Relaxed structures: amorphous Co67B17P16

A learned potential made each cell by melting and quenching, and DFT then relaxed it at 0 K.

A cell of the glass, with its volume free (17 B, 67 Co and 16 P atoms), relaxed in r2SCAN:
100
Lattice="9.9641 0 0 0 9.9641 0 0 0 9.9641" pbc="T T T"
B 8.471 4.248 0.1
Co 0.987 6.072 0.185
P 5.772 5.712 0.271
Co 5.784 7.96 0.303
Co 0.338 3.375 0.484
Co 4.492 3.972 0.529
Co 3.527 8.967 0.511
Co 9.915 1.007 0.643
P 7.693 1.294 0.924
B 2.11 0.629 1.027
Co 6.934 3.419 1.286
Co 1.136 8.817 1.254
Co 7.947 8.946 1.327
P 2.629 5.066 1.36
P 9.352 7.054 1.406
Co 5.664 0.303 1.465
Co 2.47 2.732 1.643
P 4.63 2.199 1.919
Co 8.999 4.883 1.932
Co 7.095 6.454 1.896
Co 4.496 6.233 2.011
P 4.698 8.379 2.258
Co 8.671 2.209 2.743
P 0.653 3.218 2.736
Co 1.261 6.387 2.675
Co 3.051 9.884 2.745
Co 0.839 0.742 2.911
Co 5.124 4.039 3.02
B 1.733 8.383 3.012
B 7.439 7.983 3.1
Co 9.505 8.37 3.158
P 7.493 0.102 3.278
P 7.405 4.167 3.346
Co 6.243 1.945 3.529
Co 2.432 4.149 3.74
Co 3.496 2.002 3.878
Co 5.318 9.681 3.934
Co 5.8 7.165 3.965
Co 3.398 7.724 3.961
P 4.119 5.584 4.126
Co 8.082 6.238 4.087
Co 0.038 4.638 4.305
P 0.126 6.866 4.537
Co 9.173 0.514 4.624
B 1.904 0.855 4.663
Co 0.671 2.408 4.891
Co 1.267 8.807 4.864
Co 7.652 8.56 4.996
Co 8.02 2.926 5.088
Co 6.251 4.863 5.127
Co 2.048 6.073 5.155
P 4.95 1.811 5.441
Co 3.46 9.879 5.509
Co 4.156 3.862 5.605
Co 6.755 0.668 5.744
P 6.804 6.797 6.016
B 9.416 8.996 5.972
P 2.85 7.866 6.147
Co 5.367 8.543 6.07
Co 4.396 6.303 6.196
Co 2.744 2.066 6.312
Co 9.9 5.906 6.436
Co 0.936 0.486 6.537
P 9.528 3.647 6.511
Co 1.803 4.156 6.484
Co 8.744 1.444 6.903
Co 6.394 2.858 6.895
Co 7.74 5.023 7.035
B 5.496 4.72 7.13
Co 0.929 8.068 7.28
B 2.799 0.356 7.404
Co 8.323 7.752 7.38
Co 4.72 0.934 7.506
B 6.937 1.044 7.709
B 9.479 9.419 7.682
Co 2.131 6.081 7.761
B 3.989 5.247 7.92
Co 0.853 2.452 8.027
Co 3.704 8.579 8.005
Co 4.355 3.277 8.145
Co 6.181 9.127 8.084
Co 6.002 6.615 8.154
B 2.787 2.005 8.318
B 9.803 6.566 8.294
Co 9.782 4.599 8.508
B 9.82 0.898 8.561
Co 1.667 0.109 8.972
Co 8.112 0.106 9.04
Co 6.619 4.171 8.957
Co 8.417 2.525 9.052
Co 2.309 4.081 9.171
B 7.518 8.173 9.255
Co 6.1 1.778 9.36
P 2.002 7.84 9.358
Co 9.624 8.188 9.438
B 4.954 9.83 9.428
Co 8.085 6.184 9.559
Co 3.665 6.327 9.622
B 1.78 2.027 9.845
Co 3.77 1.423 9.944

A cell of the glass, with its volume free (17 B, 67 Co and 16 P atoms), relaxed in r2SCAN:
100
Lattice="9.9695 0 0 0 9.9695 0 0 0 9.9695" pbc="T T T"
Co 1.883 7.732 0.074
Co 5.965 3.978 0.195
B 6.55 0.303 0.51
Co 7.779 1.961 0.494
P 4.01 8.005 0.482
Co 3.547 2.867 0.589
Co 8.022 5.652 0.601
Co 1.314 1.701 0.883
Co 9.628 3.667 0.941
Co 3.423 5.49 0.853
Co 9.34 8.153 0.894
P 9.397 0.55 0.973
Co 0.622 5.905 0.984
Co 5.493 1.855 1.221
Co 6.907 8.336 1.247
P 1.829 4.055 1.473
B 3.242 1.139 1.712
P 6.096 5.403 1.824
Co 4.922 9.686 1.767
B 1.004 7.877 1.934
Co 2.449 9.164 1.984
Co 4.947 7.214 2.212
Co 7.19 3.357 2.279
Co 7.477 0.382 2.524
Co 4.664 3.728 2.625
B 8.35 8.523 2.642
B 1.671 0.857 2.725
P 8.794 5.159 2.652
Co 9.527 2.004 2.767
Co 2.396 6.661 2.794
B 4.138 5.564 2.945
Co 0.095 9.52 2.948
Co 2.407 2.666 2.977
Co 7.464 6.833 2.956
B 3.768 8.505 3.268
Co 0.779 4.65 3.395
Co 9.879 7.079 3.369
Co 5.622 1.695 3.571
Co 3.453 0.537 3.745
B 7.64 1.943 3.812
Co 5.774 8.941 3.946
Co 6.118 5.171 4.063
B 3.927 2.608 4.279
Co 8.442 3.646 4.325
Co 1.891 8.479 4.357
Co 3.088 4.686 4.492
Co 4.289 6.909 4.451
B 6.927 0.495 4.64
Co 1.184 1.105 4.613
B 1.383 6.329 4.576
Co 8.25 8.663 4.644
B 5.349 3.543 4.819
P 0.457 3.095 4.915
P 6.609 7.098 4.993
B 3.948 8.834 4.981
Co 8.409 5.827 5.158
B 0.123 9.44 5.166
Co 8.842 1.113 5.282
Co 4.925 0.583 5.662
B 6.92 4.267 5.687
P 2.89 1.357 5.813
Co 6.753 2.284 5.774
Co 0.181 7.448 5.94
Co 0.795 5.014 6.016
Co 4.787 5.364 6.16
Co 2.652 6.811 6.154
Co 4.128 3.062 6.296
Co 5.224 7.896 6.482
Co 3.032 9.191 6.65
Co 6.959 9.688 6.586
Co 8.683 3.664 6.793
Co 1.457 2.794 6.913
P 2.751 4.654 6.89
Co 1.077 0.521 7.041
B 9.186 5.867 7.004
Co 7.683 7.34 7.004
Co 9.192 9.25 7.096
P 8.154 1.43 7.412
Co 6.29 3.931 7.625
P 4.803 9.763 7.678
P 5.962 6.15 7.826
P 1.525 8.109 7.795
Co 3.382 1.428 7.952
Co 3.821 7.359 8.352
Co 6.19 1.292 8.51
Co 1.896 5.916 8.513
Co 9.809 4.757 8.633
Co 4.132 4.929 8.628
Co 9.654 7.145 8.56
P 4.725 2.859 8.682
Co 9.681 2.115 8.822
B 1.647 1.45 8.861
Co 1.816 3.589 9.147
P 7.942 3.81 9.169
Co 0.645 9.646 9.239
Co 8.113 9.77 9.223
P 7.636 7.497 9.281
Co 5.729 8.873 9.269
Co 3.123 0.107 9.859
Co 5.659 6.506 9.909

A cell of the glass, with its volume free (17 B, 67 Co and 16 P atoms), relaxed in r2SCAN:
100
Lattice="9.9781 0 0 0 9.9781 0 0 0 9.9781" pbc="T T T"
Co 1.668 9.03 0.031
Co 5.614 4.967 0.145
Co 5.319 0.848 0.242
P 7.171 9.614 0.174
Co 7.611 3.689 0.375
Co 0.002 4.303 0.425
Co 5.636 8.029 0.361
B 3.894 9.453 0.412
Co 0.049 6.999 0.482
Co 2.711 1.292 0.644
B 2.122 7.052 0.718
P 1.964 3.388 0.842
Co 9.424 9.42 0.991
Co 7.761 1.443 1.14
Co 4.302 2.982 1.341
Co 3.896 6.044 1.276
Co 0.384 1.796 1.518
Co 7.738 7.746 1.488
P 8.916 5.673 1.844
P 1.74 0.022 2.043
Co 1.563 5.405 2.018
Co 3.829 8.28 1.988
B 5.789 1.515 2.113
B 5.038 4.636 2.201
Co 6.733 5.698 2.218
Co 6.248 9.505 2.348
Co 8.836 3.481 2.438
B 5.684 7.461 2.36
Co 1.423 7.884 2.395
B 9.469 7.918 2.378
Co 3.988 0.645 2.455
Co 6.509 3.208 2.57
B 3.338 4.73 2.715
Co 2.05 3.131 3.12
B 8.21 9.036 3.136
Co 7.883 1.11 3.418
Co 0.062 9.908 3.381
P 9.918 2.058 3.736
Co 4.775 6.126 3.704
Co 4.387 3.565 3.944
P 2.909 7.321 3.94
Co 8.54 5.4 4.008
Co 7.002 7.571 4.01
Co 4.819 8.721 4.148
Co 2.455 9.435 4.08
Co 5.605 1.372 4.161
P 6.438 4.687 4.216
Co 9.593 7.618 4.311
P 3.435 1.528 4.421
B 6.692 9.626 4.376
Co 2.572 5.26 4.619
Co 7.962 3.077 4.688
Co 0.456 3.672 5.037
P 0.447 5.801 5.164
Co 8.437 9.419 5.246
Co 1.466 1.378 5.334
P 0.623 9.355 5.436
B 8.085 6.773 5.581
B 4.203 4.774 5.767
Co 1.679 7.494 5.821
Co 5.762 3.343 5.927
Co 6.041 5.891 6.036
Co 3.997 0.16 6.14
Co 3.2 3.048 6.121
Co 6.757 0.866 6.234
P 4.943 7.933 6.16
Co 8.752 5.067 6.491
Co 6.988 8.165 6.552
Co 9.27 1.259 6.708
P 7.78 2.91 6.79
Co 9.394 7.666 6.911
P 1.109 2.736 7.028
Co 1.506 4.918 7.048
Co 3.588 6.377 7.041
B 2.647 1.459 7.315
B 8.119 9.605 7.307
P 2.979 8.436 7.378
B 7.659 6.463 7.471
Co 1.126 9.59 7.537
Co 4.9 1.816 7.606
Co 4.557 4.385 7.821
Co 6.906 4.47 8.074
Co 5.761 9.479 8.123
Co 9.351 3.339 8.233
Co 5.781 6.778 8.33
Co 1.311 7.163 8.318
P 9.813 5.515 8.514
Co 3.39 0.181 8.595
Co 7.143 1.895 8.652
Co 3.063 2.876 8.839
Co 7.975 8.122 8.846
Co 8.977 0.463 8.948
Co 1.031 1.557 8.933
B 9.951 8.574 8.937
B 4.165 5.867 9.12
P 5.391 2.973 9.414
Co 3.517 7.688 9.363
Co 2.21 5.332 9.518
Co 7.812 5.948 9.76
B 9.164 2.374 9.942

A cell of the glass, with its volume free (17 B, 67 Co and 16 P atoms), relaxed in r2SCAN:
100
Lattice="10.0023 0 0 0 10.0023 0 0 0 10.0023" pbc="T T T"
P 6.165 5.222 0.049
P 5.181 0.878 0.17
B 7.992 2.518 0.212
Co 9.106 7.963 0.187
P 9.578 5.838 0.405
Co 2.687 7.977 0.481
Co 6.902 9.073 0.835
Co 8.84 0.585 0.883
P 4.831 8.371 0.928
Co 1.602 5.441 1.036
Co 1.866 2.831 1.154
Co 2.701 0.439 1.271
Co 7.863 4.528 1.311
B 0.722 1.094 1.431
Co 6.154 6.738 1.515
Co 4.17 2.357 1.763
Co 3.802 6.155 1.788
Co 5.464 4.27 1.925
Co 6.966 2.088 1.954
Co 9.504 2.67 1.972
B 3.103 4.273 2.049
B 8.506 8.646 1.954
Co 0.607 9.046 2.024
Co 5.407 0.286 2.305
Co 9.589 6.817 2.392
P 1.881 7.255 2.382
B 1.057 4.041 2.478
B 7.492 0.107 2.583
Co 3.789 8.423 2.812
P 7.528 6.012 3.03
B 5.035 6.692 3.249
Co 1.077 1.082 3.349
Co 9.382 4.643 3.448
Co 6.557 8.238 3.405
B 2.073 9.356 3.426
Co 2.522 3.062 3.551
Co 3.486 0.869 3.677
Co 1.901 5.476 3.675
Co 4.35 4.754 3.802
Co 8.935 9.301 3.802
Co 8.47 1.814 3.899
Co 5.348 2.347 3.93
B 0.467 2.97 3.865
Co 6.965 4.047 3.859
B 4.906 9.449 4.082
Co 1.004 7.734 4.349
Co 6.727 0.305 4.639
Co 8.527 6.927 4.731
Co 6.127 6.208 4.843
Co 3.613 6.929 4.81
P 0.011 0.737 5.222
P 0.12 5.523 5.258
B 7.367 8.429 5.333
Co 2.969 9.332 5.346
P 2.901 4.177 5.397
B 4.78 0.476 5.477
Co 9.338 3.446 5.538
Co 1.61 2.232 5.606
P 7.205 2.765 5.581
Co 5.348 8.471 5.759
Co 5.208 4.034 5.911
Co 9.273 8.855 6.172
Co 7.642 4.959 6.308
Co 1.901 5.998 6.331
P 1.451 8.187 6.405
Co 8.512 1.297 6.672
Co 3.57 1.459 6.749
Co 5.97 1.516 6.742
P 4.919 6.361 6.665
Co 7.022 7.11 7.048
Co 1.152 0.272 7.126
Co 9.49 6.593 7.067
Co 7.097 9.513 7.057
B 4.448 9.696 7.11
Co 3.523 7.796 7.367
Co 2.834 3.772 7.525
B 9.274 4.515 7.481
Co 0.287 2.833 7.606
B 2.035 1.933 7.879
P 4.909 2.981 7.89
Co 7.742 3.195 8.049
Co 5.885 4.973 8.02
Co 1.164 7.68 8.429
Co 0.913 5.153 8.526
Co 9.234 9.751 8.476
Co 2.962 9.86 8.705
Co 8.157 5.619 8.792
P 7.521 8.33 8.834
Co 5.341 9.076 8.796
B 9.01 1.745 8.857
Co 7.11 0.948 9.018
P 2.718 6.268 8.997
B 1.691 3.296 9.168
Co 3.466 2.103 9.359
Co 4.747 6.782 9.375
Co 0.914 1.353 9.467
Co 5.922 3.007 9.844
Co 9.655 3.618 9.805
P 0.948 9.253 9.869
Co 3.657 4.427 9.966
